Relaxed structures from a DFT study of Au on Ni's site at the 1/2⟨110⟩ edge dislocation in Ni (Fm-3m)

They can include metastable forms and reference structures, such as a clean host or a free molecule. Learned potentials proposed many of the starting structures, and made any amorphous part.

The defect in the dipole's cell (AuNi743, net moment 477.4 μB), relaxed in RPBE with the first 504 atoms held:
744
Lattice="39.1815 0 0 0.065 24.6281 2.177 0 0 8.7077" pbc="T T T"
Ni 5.108 1.244 0.644
Ni 7.734 1.296 0.631
Ni 10.379 1.299 0.629
Ni 13.014 1.258 0.639
Ni 28.683 6.847 0.636
Ni 23.668 6.92 0.636
Ni 26.174 6.865 0.636
Ni 31.193 6.863 0.636
Ni 33.701 6.915 0.635
Ni 21.172 7.009 0.636
Ni 36.202 7.001 0.634
Ni 18.698 7.128 0.649
Ni 38.684 7.111 0.64
Ni 31.269 0.728 0.726
Ni 33.866 0.796 0.716
Ni 36.464 0.9 0.699
Ni 18.248 1.038 0.679
Ni 39.068 1.021 0.682
Ni 2.495 1.144 0.663
Ni 15.633 1.165 0.658
Ni 1.95 7.242 0.672
Ni 16.267 7.271 0.694
Ni 4.35 7.377 0.751
Ni 13.881 7.39 0.792
Ni 6.726 7.414 0.866
Ni 9.112 7.386 0.933
Ni 11.504 7.396 0.901
Ni 17.029 3.124 1.344
Ni 3.725 3.226 1.322
Ni 14.4 3.247 1.309
Ni 6.372 3.305 1.284
Ni 9.052 3.316 1.261
Ni 11.738 3.307 1.273
Ni 24.807 2.797 1.403
Ni 27.382 2.752 1.409
Ni 29.956 2.751 1.409
Ni 32.53 2.794 1.404
Ni 22.227 2.881 1.39
Ni 35.106 2.874 1.392
Ni 19.637 2.994 1.37
Ni 37.691 2.981 1.375
Ni 1.107 3.103 1.352
Ni 29.931 8.911 1.356
Ni 32.411 8.943 1.363
Ni 34.887 9.013 1.372
Ni 37.35 9.117 1.386
Ni 0.614 9.246 1.412
Ni 17.6 9.268 1.424
Ni 34.765 15.207 1.408
Ni 3.046 9.382 1.454
Ni 15.171 9.404 1.471
Ni 5.475 9.473 1.51
Ni 12.743 9.474 1.529
Ni 37.196 15.342 1.452
Ni 0.458 15.472 1.48
Ni 2.919 15.581 1.495
Ni 5.393 15.655 1.505
Ni 7.874 15.692 1.512
Ni 10.355 15.694 1.513
Ni 12.835 15.663 1.506
Ni 7.901 9.487 1.557
Ni 10.321 9.48 1.565
Ni 7.706 5.32 1.839
Ni 10.4 5.315 1.826
Ni 4.979 5.29 1.928
Ni 13.115 5.297 1.888
Ni 18.449 5.08 2.047
Ni 2.304 5.186 2.016
Ni 15.824 5.208 1.991
Ni 26.131 4.813 2.101
Ni 28.675 4.793 2.104
Ni 31.219 4.811 2.102
Ni 23.583 4.872 2.093
Ni 33.765 4.868 2.095
Ni 21.026 4.964 2.076
Ni 36.318 4.956 2.081
Ni 38.884 5.065 2.058
Ni 33.618 11.035 2.101
Ni 36.073 11.129 2.122
Ni 38.519 11.255 2.146
Ni 6.521 23.87 2.143
Ni 9.123 23.899 2.14
Ni 11.729 23.88 2.143
Ni 1.777 11.389 2.175
Ni 4.22 11.498 2.208
Ni 13.998 11.509 2.219
Ni 6.668 11.551 2.242
Ni 35.863 17.345 2.189
Ni 38.304 17.478 2.225
Ni 1.602 17.592 2.234
Ni 4.101 17.68 2.233
Ni 6.608 17.737 2.232
Ni 11.627 17.743 2.233
Ni 9.118 17.758 2.233
Ni 32.679 23.351 2.227
Ni 35.293 23.446 2.207
Ni 37.903 23.568 2.189
Ni 1.325 23.69 2.171
Ni 3.924 23.797 2.155
Ni 14.329 23.814 2.152
Ni 9.111 11.559 2.261
Ni 11.552 11.55 2.251
Ni 1.19 1.083 2.85
Ni 16.941 1.103 2.846
Ni 3.801 1.199 2.83
Ni 14.324 1.217 2.825
Ni 6.419 1.277 2.813
Ni 9.055 1.302 2.806
Ni 11.7 1.285 2.81
Ni 29.938 6.85 2.813
Ni 24.92 6.888 2.813
Ni 27.428 6.852 2.813
Ni 32.447 6.885 2.813
Ni 22.418 6.961 2.812
Ni 34.953 6.954 2.812
Ni 19.931 7.065 2.817
Ni 37.446 7.053 2.812
Ni 0.732 7.174 2.829
Ni 17.476 7.196 2.843
Ni 34.812 13.142 2.85
Ni 29.968 0.711 2.905
Ni 32.568 0.757 2.899
Ni 35.164 0.845 2.885
Ni 37.765 0.959 2.868
Ni 3.156 7.313 2.882
Ni 15.07 7.342 2.914
Ni 37.253 13.266 2.881
Ni 0.512 13.399 2.909
Ni 2.961 13.516 2.931
Ni 5.305 19.762 2.947
Ni 7.85 19.805 2.942
Ni 10.393 19.809 2.942
Ni 12.938 19.773 2.947
Ni 5.539 7.412 2.986
Ni 12.693 7.405 3.028
Ni 5.42 13.593 2.951
Ni 7.882 13.627 2.967
Ni 10.342 13.628 2.97
Ni 12.802 13.6 2.956
Ni 36.792 19.465 3.01
Ni 0.195 19.583 2.977
Ni 2.755 19.685 2.958
Ni 7.917 7.398 3.088
Ni 10.31 7.385 3.107
Ni 34.149 19.347 3.078
Ni 7.709 3.316 3.446
Ni 10.396 3.313 3.439
Ni 38.988 3.041 3.541
Ni 18.335 3.058 3.535
Ni 2.413 3.166 3.515
Ni 15.718 3.189 3.505
Ni 5.044 3.275 3.48
Ni 13.074 3.287 3.467
Ni 31.171 8.923 3.536
Ni 33.65 8.973 3.544
Ni 28.669 2.746 3.586
Ni 23.518 2.835 3.574
Ni 26.095 2.769 3.584
Ni 31.243 2.767 3.585
Ni 33.817 2.83 3.576
Ni 20.934 2.935 3.558
Ni 36.397 2.925 3.561
Ni 36.121 9.061 3.555
Ni 38.576 9.179 3.574
Ni 1.832 9.315 3.608
Ni 16.385 9.34 3.623
Ni 35.98 15.273 3.609
Ni 38.416 15.409 3.645
Ni 3.975 21.765 3.647
Ni 6.55 21.832 3.638
Ni 11.697 21.841 3.638
Ni 14.274 21.78 3.647
Ni 9.123 21.859 3.636
Ni 4.26 9.437 3.658
Ni 13.957 9.45 3.677
Ni 6.689 9.487 3.714
Ni 9.111 9.482 3.743
Ni 11.531 9.481 3.729
Ni 1.686 15.53 3.666
Ni 4.155 15.623 3.677
Ni 6.633 15.678 3.686
Ni 9.115 15.697 3.69
Ni 11.595 15.683 3.687
Ni 35.373 21.423 3.711
Ni 37.983 21.548 3.684
Ni 1.394 21.666 3.663
Ni 9.055 5.318 4.001
Ni 11.751 5.312 4.023
Ni 6.346 5.315 4.052
Ni 14.48 5.262 4.12
Ni 19.742 5.019 4.241
Ni 37.598 5.008 4.248
Ni 0.997 5.125 4.218
Ni 17.145 5.144 4.201
Ni 3.63 5.245 4.156
Ni 24.858 4.838 4.275
Ni 27.404 4.798 4.28
Ni 29.947 4.797 4.28
Ni 32.491 4.835 4.277
Ni 22.306 4.915 4.263
Ni 35.04 4.909 4.266
Ni 32.387 11.005 4.269
Ni 34.847 11.077 4.288
Ni 37.297 11.19 4.31
Ni 0.557 11.322 4.337
Ni 34.66 17.274 4.329
Ni 2.625 23.747 4.339
Ni 5.222 23.839 4.325
Ni 15.63 23.765 4.337
Ni 7.821 23.89 4.318
Ni 10.426 23.895 4.318
Ni 13.029 23.852 4.323
Ni 2.998 11.449 4.368
Ni 5.444 11.532 4.402
Ni 12.774 11.536 4.413
Ni 15.22 11.467 4.377
Ni 7.89 11.559 4.431
Ni 10.331 11.557 4.436
Ni 37.078 17.414 4.389
Ni 0.359 17.538 4.409
Ni 2.849 17.64 4.411
Ni 5.354 17.713 4.409
Ni 12.881 17.723 4.41
Ni 7.863 17.752 4.409
Ni 10.373 17.755 4.41
Ni 33.986 23.393 4.394
Ni 36.598 23.506 4.375
Ni 39.206 23.63 4.357
Ni 18.248 1.038 5.032
Ni 39.068 1.021 5.036
Ni 2.495 1.144 5.017
Ni 5.109 1.244 4.998
Ni 15.633 1.165 5.012
Ni 7.734 1.296 4.985
Ni 10.379 1.299 4.983
Ni 13.014 1.258 4.993
Ni 28.683 6.847 4.99
Ni 23.668 6.92 4.989
Ni 26.174 6.865 4.99
Ni 31.193 6.863 4.99
Ni 33.701 6.915 4.989
Ni 21.172 7.009 4.99
Ni 36.202 7.001 4.988
Ni 18.698 7.128 5.003
Ni 38.684 7.111 4.994
Ni 1.95 7.242 5.026
Ni 16.267 7.271 5.048
Ni 33.589 13.097 5.01
Ni 36.033 13.2 5.043
Ni 31.269 0.728 5.08
Ni 33.866 0.796 5.069
Ni 36.464 0.9 5.053
Ni 4.35 7.376 5.105
Ni 13.881 7.39 5.146
Ni 38.473 13.333 5.073
Ni 1.735 13.461 5.097
Ni 4.189 13.56 5.118
Ni 6.651 13.615 5.137
Ni 9.112 13.63 5.148
Ni 11.572 13.618 5.142
Ni 14.032 13.571 5.123
Ni 1.477 19.636 5.143
Ni 4.031 19.727 5.128
Ni 6.578 19.788 5.12
Ni 9.122 19.812 5.119
Ni 11.665 19.796 5.121
Ni 6.726 7.414 5.22
Ni 35.48 19.403 5.214
Ni 38.089 19.525 5.168
Ni 9.112 7.386 5.287
Ni 11.504 7.395 5.255
Ni 6.372 3.305 5.638
Ni 9.051 3.316 5.615
Ni 11.738 3.307 5.626
Ni 22.227 2.881 5.744
Ni 35.106 2.874 5.746
Ni 19.637 2.994 5.724
Ni 37.691 2.981 5.728
Ni 1.107 3.103 5.706
Ni 17.029 3.124 5.698
Ni 3.725 3.226 5.675
Ni 14.4 3.247 5.663
Ni 29.931 8.911 5.71
Ni 32.411 8.943 5.716
Ni 34.887 9.013 5.726
Ni 37.35 9.117 5.739
Ni 24.807 2.797 5.757
Ni 27.382 2.752 5.762
Ni 29.956 2.751 5.763
Ni 32.53 2.794 5.758
Ni 0.614 9.246 5.765
Ni 17.6 9.268 5.778
Ni 3.046 9.382 5.808
Ni 15.171 9.404 5.825
Ni 34.765 15.207 5.761
Ni 37.196 15.342 5.806
Ni 0.458 15.472 5.834
Ni 2.919 15.581 5.849
Ni 0.1 21.609 5.85
Ni 2.686 21.719 5.832
Ni 5.263 21.803 5.819
Ni 12.985 21.815 5.818
Ni 7.837 21.851 5.813
Ni 10.41 21.855 5.814
Ni 5.475 9.473 5.864
Ni 7.901 9.487 5.911
Ni 10.321 9.48 5.919
Ni 12.743 9.474 5.883
Ni 5.393 15.655 5.858
Ni 7.874 15.692 5.866
Ni 10.355 15.694 5.867
Ni 12.835 15.663 5.86
Ni 34.06 21.365 5.905
Ni 36.681 21.485 5.874
Ni 7.706 5.32 6.193
Ni 10.4 5.315 6.18
Ni 13.115 5.297 6.241
Ni 15.824 5.208 6.345
Ni 4.98 5.29 6.282
Ni 23.583 4.872 6.447
Ni 33.765 4.868 6.449
Ni 21.026 4.964 6.43
Ni 36.318 4.956 6.435
Ni 18.449 5.08 6.401
Ni 38.884 5.065 6.412
Ni 2.304 5.186 6.37
Ni 26.131 4.813 6.455
Ni 28.675 4.793 6.458
Ni 31.219 4.811 6.456
Ni 33.618 11.035 6.455
Ni 36.073 11.129 6.476
Ni 38.519 11.255 6.5
Ni 1.777 11.389 6.529
Ni 35.863 17.345 6.543
Ni 37.903 23.568 6.542
Ni 1.325 23.69 6.525
Ni 3.924 23.797 6.508
Ni 14.329 23.814 6.506
Ni 6.521 23.87 6.497
Ni 9.123 23.899 6.494
Ni 11.729 23.88 6.496
Ni 4.22 11.498 6.562
Ni 13.998 11.509 6.572
Ni 6.668 11.551 6.596
Ni 9.111 11.559 6.614
Ni 11.552 11.55 6.605
Ni 38.304 17.478 6.579
Ni 1.602 17.592 6.588
Ni 4.101 17.68 6.587
Ni 6.608 17.737 6.586
Ni 11.627 17.743 6.587
Ni 9.118 17.758 6.587
Ni 32.679 23.351 6.581
Ni 35.293 23.446 6.561
Ni 35.164 0.845 7.239
Ni 37.765 0.959 7.222
Ni 1.19 1.083 7.204
Ni 16.941 1.103 7.2
Ni 3.801 1.199 7.184
Ni 14.324 1.217 7.179
Ni 6.419 1.277 7.167
Ni 9.056 1.302 7.16
Ni 11.699 1.285 7.164
Ni 29.938 6.85 7.167
Ni 24.92 6.888 7.167
Ni 27.428 6.852 7.167
Ni 32.447 6.885 7.167
Ni 22.418 6.961 7.166
Ni 34.953 6.954 7.166
Ni 19.931 7.065 7.171
Ni 37.446 7.053 7.167
Ni 0.732 7.174 7.183
Ni 17.476 7.196 7.197
Ni 3.156 7.313 7.236
Ni 34.812 13.142 7.204
Ni 37.253 13.266 7.235
Ni 29.968 0.711 7.259
Ni 32.568 0.757 7.253
Ni 15.07 7.342 7.268
Ni 5.539 7.412 7.34
Ni 0.512 13.399 7.263
Ni 2.961 13.516 7.285
Ni 5.42 13.593 7.305
Ni 7.882 13.627 7.321
Ni 10.342 13.628 7.324
Ni 12.802 13.6 7.31
Ni 0.195 19.583 7.331
Ni 2.755 19.685 7.312
Ni 5.305 19.762 7.3
Ni 7.85 19.805 7.296
Ni 10.393 19.809 7.296
Ni 12.938 19.773 7.301
Ni 7.917 7.398 7.442
Ni 12.694 7.405 7.382
Ni 34.149 19.347 7.432
Ni 36.792 19.465 7.364
Ni 10.31 7.385 7.461
Ni 5.044 3.275 7.834
Ni 7.709 3.316 7.8
Ni 10.396 3.314 7.793
Ni 13.074 3.287 7.821
Ni 28.669 2.746 7.94
Ni 23.518 2.835 7.928
Ni 26.095 2.769 7.938
Ni 31.243 2.767 7.939
Ni 33.817 2.83 7.93
Ni 20.934 2.935 7.912
Ni 36.397 2.925 7.915
Ni 38.988 3.041 7.895
Ni 18.335 3.058 7.889
Ni 2.413 3.167 7.869
Ni 15.718 3.19 7.859
Ni 31.171 8.923 7.89
Ni 33.65 8.973 7.898
Ni 36.121 9.061 7.909
Ni 38.576 9.179 7.928
Ni 1.832 9.315 7.962
Ni 16.385 9.34 7.977
Ni 4.26 9.437 8.012
Ni 13.957 9.45 8.031
Ni 35.98 15.273 7.963
Ni 38.416 15.409 7.999
Ni 1.686 15.53 8.02
Ni 4.155 15.623 8.031
Ni 6.633 15.678 8.04
Ni 9.115 15.697 8.045
Ni 11.595 15.683 8.042
Ni 37.984 21.548 8.038
Ni 1.394 21.666 8.017
Ni 3.975 21.765 8.001
Ni 6.55 21.832 7.992
Ni 11.697 21.841 7.992
Ni 14.274 21.78 8.001
Ni 9.123 21.859 7.99
Ni 6.689 9.487 8.068
Ni 9.111 9.482 8.098
Ni 11.531 9.481 8.083
Ni 35.373 21.423 8.065
Ni 6.346 5.315 8.406
Ni 9.054 5.318 8.355
Ni 11.751 5.312 8.377
Ni 3.63 5.245 8.51
Ni 14.48 5.262 8.474
Ni 24.858 4.838 8.629
Ni 27.404 4.798 8.634
Ni 29.947 4.797 8.635
Ni 32.491 4.835 8.631
Ni 22.306 4.915 8.617
Ni 35.04 4.909 8.62
Ni 19.742 5.019 8.595
Ni 37.598 5.008 8.602
Ni 0.997 5.125 8.572
Ni 17.145 5.144 8.556
Ni 32.387 11.005 8.623
Ni 34.847 11.077 8.642
Ni 37.297 11.19 8.664
Ni 0.557 11.322 8.691
Ni 2.998 11.449 8.722
Ni 15.22 11.467 8.731
Ni 34.66 17.274 8.683
Ni 37.078 17.414 8.743
Ni 33.986 23.393 8.749
Ni 36.598 23.506 8.729
Ni 39.206 23.63 8.711
Ni 2.625 23.747 8.694
Ni 5.222 23.839 8.679
Ni 15.63 23.765 8.691
Ni 7.821 23.89 8.672
Ni 10.426 23.895 8.672
Ni 13.029 23.852 8.677
Ni 5.444 11.532 8.757
Ni 12.774 11.536 8.767
Ni 7.89 11.559 8.785
Ni 10.331 11.557 8.79
Ni 0.359 17.538 8.763
Ni 2.85 17.64 8.765
Ni 5.354 17.713 8.763
Ni 12.881 17.723 8.764
Ni 7.863 17.752 8.763
Ni 10.373 17.755 8.764
Ni 33.589 13.097 9.364
Ni 36.033 13.2 9.397
Ni 38.473 13.333 9.427
Ni 1.735 13.461 9.452
Ni 4.189 13.56 9.472
Ni 6.651 13.615 9.491
Ni 9.112 13.63 9.502
Ni 11.572 13.618 9.496
Ni 14.032 13.571 9.477
Ni 38.089 19.525 9.522
Ni 1.477 19.636 9.497
Ni 4.031 19.727 9.482
Ni 6.578 19.788 9.475
Ni 9.121 19.812 9.473
Ni 11.665 19.796 9.475
Ni 35.48 19.403 9.569
Ni 36.681 21.485 10.228
Ni 0.1 21.609 10.204
Ni 2.686 21.719 10.186
Ni 5.263 21.803 10.173
Ni 12.985 21.815 10.173
Ni 7.837 21.851 10.168
Ni 10.41 21.855 10.168
Ni 34.06 21.365 10.259
Ni 26.063 0.736 0.723
Ni 28.669 0.71 0.729
Ni 23.459 0.808 0.712
Ni 20.853 0.916 0.698
Ni 25.094 15.083 1.342
Ni 24.971 8.942 1.366
Ni 27.45 8.909 1.357
Ni 22.497 9.016 1.377
Ni 20.039 9.128 1.393
Ni 32.342 15.125 1.351
Ni 22.616 15.161 1.399
Ni 20.193 15.34 1.447
Ni 17.756 15.484 1.477
Ni 15.302 15.594 1.494
Ni 28.748 17.214 1.938
Ni 26.417 17.182 1.984
Ni 31.113 17.194 1.988
Ni 23.775 11.032 2.108
Ni 26.236 10.981 2.088
Ni 28.696 10.97 2.077
Ni 31.157 10.985 2.084
Ni 21.32 11.132 2.129
Ni 33.478 17.215 2.102
Au 23.942 17.293 2.1
Ni 18.879 11.27 2.153
Ni 16.441 11.409 2.183
Ni 21.443 17.342 2.185
Ni 19.067 17.491 2.22
Ni 16.614 17.607 2.232
Ni 14.127 17.693 2.233
Ni 27.415 23.319 2.239
Ni 30.052 23.308 2.238
Ni 24.774 23.37 2.224
Ni 22.145 23.471 2.207
Ni 19.536 23.584 2.188
Ni 16.929 23.709 2.17
Ni 27.482 13.039 2.793
Ni 29.922 13.042 2.79
Ni 25.036 13.057 2.823
Ni 32.366 13.066 2.815
Ni 27.365 0.716 2.904
Ni 24.761 0.767 2.894
Ni 22.157 0.857 2.882
Ni 19.549 0.979 2.867
Ni 22.587 13.135 2.858
Ni 20.148 13.275 2.885
Ni 17.708 13.415 2.911
Ni 15.259 13.53 2.934
Ni 20.627 19.489 3.023
Ni 18.04 19.602 2.983
Ni 15.483 19.702 2.96
Ni 23.246 19.481 3.138
Ni 26.019 19.292 3.184
Ni 28.722 19.285 3.217
Ni 31.425 19.288 3.183
Ni 26.21 8.922 3.539
Ni 28.69 8.906 3.533
Ni 23.733 8.975 3.549
Ni 26.288 15.111 3.508
Ni 28.71 15.117 3.481
Ni 31.128 15.115 3.503
Ni 21.266 9.069 3.562
Ni 18.817 9.196 3.584
Ni 23.853 15.119 3.594
Ni 33.554 15.155 3.557
Ni 21.422 15.281 3.612
Ni 18.985 15.422 3.642
Ni 16.535 15.545 3.664
Ni 14.07 15.633 3.677
Ni 32.739 21.32 3.747
Ni 24.725 21.351 3.749
Ni 22.035 21.474 3.726
Ni 19.441 21.57 3.689
Ni 16.852 21.685 3.665
Ni 27.386 21.293 3.778
Ni 30.07 21.288 3.778
Ni 27.533 17.208 4.136
Ni 29.917 17.209 4.129
Ni 32.288 17.189 4.219
Ni 25.005 11.003 4.275
Ni 27.466 10.975 4.257
Ni 29.926 10.975 4.255
Ni 22.547 11.079 4.296
Ni 20.099 11.202 4.317
Ni 17.66 11.342 4.344
Ni 25.168 17.178 4.3
Ni 22.718 17.301 4.371
Ni 20.307 17.429 4.386
Ni 17.857 17.554 4.407
Ni 15.377 17.655 4.41
Ni 26.093 23.336 4.408
Ni 28.731 23.304 4.416
Ni 31.368 23.322 4.411
Ni 23.462 23.413 4.391
Ni 20.832 23.534 4.38
Ni 18.229 23.651 4.357
Ni 26.259 13.049 4.983
Ni 28.701 13.042 4.965
Ni 31.143 13.05 4.977
Ni 23.811 13.091 5.023
Ni 21.368 13.209 5.048
Ni 26.061 0.735 5.076
Ni 28.667 0.707 5.082
Ni 23.459 0.807 5.065
Ni 20.856 0.912 5.051
Ni 18.928 13.347 5.074
Ni 16.485 13.477 5.099
Ni 14.209 19.742 5.13
Ni 16.76 19.655 5.147
Ni 21.929 19.436 5.238
Ni 19.328 19.545 5.177
Ni 24.647 19.327 5.314
Ni 32.793 19.306 5.309
Ni 27.376 19.289 5.384
Ni 30.069 19.285 5.388
Ni 24.97 8.944 5.721
Ni 27.45 8.911 5.712
Ni 22.498 9.018 5.731
Ni 20.04 9.13 5.747
Ni 25.074 15.12 5.726
Ni 27.498 15.118 5.666
Ni 29.917 15.117 5.663
Ni 32.339 15.126 5.704
Ni 22.637 15.214 5.772
Ni 20.203 15.35 5.803
Ni 17.762 15.486 5.831
Ni 15.304 15.594 5.848
Ni 15.561 21.737 5.832
Ni 26.046 21.311 5.936
Ni 31.409 21.295 5.942
Ni 23.379 21.383 5.899
Ni 20.741 21.509 5.885
Ni 18.144 21.629 5.854
Ni 28.726 21.289 5.959
Ni 28.721 17.218 6.294
Ni 31.102 17.194 6.341
Ni 26.236 10.986 6.441
Ni 28.696 10.972 6.43
Ni 31.157 10.985 6.437
Ni 23.94 17.227 6.45
Ni 26.339 17.199 6.362
Ni 23.775 11.037 6.463
Ni 21.322 11.137 6.482
Ni 18.878 11.269 6.506
Ni 16.44 11.408 6.536
Ni 33.473 17.216 6.455
Ni 21.523 17.353 6.524
Ni 19.532 23.587 6.545
Ni 16.927 23.71 6.525
Ni 19.091 17.492 6.574
Ni 16.622 17.607 6.586
Ni 14.13 17.693 6.587
Ni 27.408 23.313 6.59
Ni 30.051 23.307 6.592
Ni 24.773 23.366 6.573
Ni 22.151 23.46 6.559
Ni 27.482 13.044 7.146
Ni 29.923 13.042 7.143
Ni 24.76 0.767 7.249
Ni 22.157 0.857 7.235
Ni 19.552 0.974 7.219
Ni 22.588 13.146 7.211
Ni 25.037 13.066 7.18
Ni 32.367 13.065 7.169
Ni 20.144 13.271 7.236
Ni 27.365 0.716 7.257
Ni 17.705 13.413 7.264
Ni 15.258 13.529 7.288
Ni 18.045 19.6 7.337
Ni 15.485 19.701 7.314
Ni 23.298 19.369 7.438
Ni 20.634 19.478 7.378
Ni 26.034 19.317 7.521
Ni 31.427 19.288 7.535
Ni 28.725 19.289 7.572
Ni 28.712 15.118 7.835
Ni 26.21 8.922 7.892
Ni 28.691 8.905 7.886
Ni 23.733 8.975 7.902
Ni 21.266 9.068 7.914
Ni 18.817 9.194 7.937
Ni 26.292 15.119 7.866
Ni 31.129 15.114 7.855
Ni 23.856 15.161 7.918
Ni 33.554 15.155 7.91
Ni 21.413 15.269 7.958
Ni 18.981 15.418 7.994
Ni 16.533 15.544 8.017
Ni 14.069 15.633 8.031
Ni 19.446 21.564 8.044
Ni 16.853 21.684 8.019
Ni 27.388 21.301 8.132
Ni 30.071 21.289 8.132
Ni 32.739 21.32 8.101
Ni 22.065 21.436 8.066
Ni 24.71 21.358 8.086
Ni 25.155 17.227 8.525
Ni 27.534 17.213 8.485
Ni 29.918 17.21 8.479
Ni 25.006 11 8.628
Ni 27.467 10.972 8.61
Ni 29.927 10.973 8.608
Ni 22.546 11.076 8.647
Ni 32.288 17.188 8.572
Ni 22.705 17.272 8.601
Ni 20.097 11.197 8.669
Ni 17.659 11.339 8.697
Ni 20.306 17.418 8.73
Ni 23.459 23.413 8.743
Ni 20.843 23.519 8.727
Ni 18.231 23.648 8.711
Ni 17.857 17.551 8.757
Ni 15.376 17.654 8.763
Ni 26.09 23.337 8.762
Ni 28.731 23.306 8.769
Ni 31.368 23.322 8.765
Ni 26.265 13.038 9.334
Ni 28.706 13.035 9.316
Ni 31.145 13.048 9.33
Ni 23.811 13.086 9.368
Ni 21.361 13.192 9.398
Ni 18.924 13.342 9.427
Ni 16.483 13.476 9.453
Ni 19.335 19.538 9.531
Ni 14.21 19.742 9.483
Ni 16.763 19.653 9.5
Ni 21.953 19.412 9.578
Ni 24.69 19.427 9.619
Ni 27.377 19.297 9.739
Ni 30.074 19.285 9.741
Ni 32.793 19.306 9.663
Ni 27.513 15.102 10.017
Ni 29.925 15.113 10.016
Ni 20.753 21.5 10.229
Ni 18.148 21.626 10.206
Ni 15.562 21.736 10.186
Ni 26.063 21.33 10.302
Ni 28.731 21.292 10.314
Ni 31.41 21.296 10.296
Ni 23.373 21.406 10.26
